Relaxed structures: Hf5Ga2C3

In Hf5Ga2C3, every C atom was replaced by B, Si or Ge. Each began in the structure of Hf5Ga2C3, and the atoms and the lattice relaxed within its symmetry.

Hf5Ga2B3 (R-3m), relaxed in PBEsol (VASP):
{"group": "R-3m", "cell": {"a": 3.34, "c": 50.917}, "sites": [["B", "3b", 0, 0, 0.5], ["B", "6c", 0, 0, 0.3614], ["Ga", "6c", 0, 0, 0.0976], ["Hf", "3a", 0, 0, 0], ["Hf", "6c", 0, 0, 0.1921], ["Hf", "6c", 0, 0, 0.2798]]}

Hf5Ga2Si3 (R-3m), relaxed in PBEsol (VASP):
{"group": "R-3m", "cell": {"a": 3.619, "c": 51.018}, "sites": [["Ga", "6c", 0, 0, 0.0988], ["Hf", "3a", 0, 0, 0], ["Hf", "6c", 0, 0, 0.197], ["Hf", "6c", 0, 0, 0.2719], ["Si", "3b", 0, 0, 0.5], ["Si", "6c", 0, 0, 0.3647]]}

Hf5Ga2Ge3 (R-3m), relaxed in PBEsol (VASP):
{"group": "R-3m", "cell": {"a": 3.671, "c": 50.763}, "sites": [["Ga", "6c", 0, 0, 0.099], ["Ge", "3b", 0, 0, 0.5], ["Ge", "6c", 0, 0, 0.3652], ["Hf", "3a", 0, 0, 0], ["Hf", "6c", 0, 0, 0.1977], ["Hf", "6c", 0, 0, 0.2709]]}

Hf5Ga2B3 (R-3m), held on the lattice of Hf5Ga2C3, relaxed in r2SCAN (VASP):
{"group": "R-3m", "cell": {"a": 3.282, "c": 49.643}, "sites": [["B", "3b", 0, 0, 0.5], ["B", "6c", 0, 0, 0.3618], ["Ga", "6c", 0, 0, 0.0978], ["Hf", "3a", 0, 0, 0], ["Hf", "6c", 0, 0, 0.1927], ["Hf", "6c", 0, 0, 0.2788]]}

Hf5Ga2B3 (R-3m), held on the lattice of Hf5Ga2C3, relaxed in PBEsol (VASP):
{"group": "R-3m", "cell": {"a": 3.26, "c": 49.517}, "sites": [["B", "3b", 0, 0, 0.5], ["B", "6c", 0, 0, 0.3617], ["Ga", "6c", 0, 0, 0.0978], ["Hf", "3a", 0, 0, 0], ["Hf", "6c", 0, 0, 0.1928], ["Hf", "6c", 0, 0, 0.2787]]}
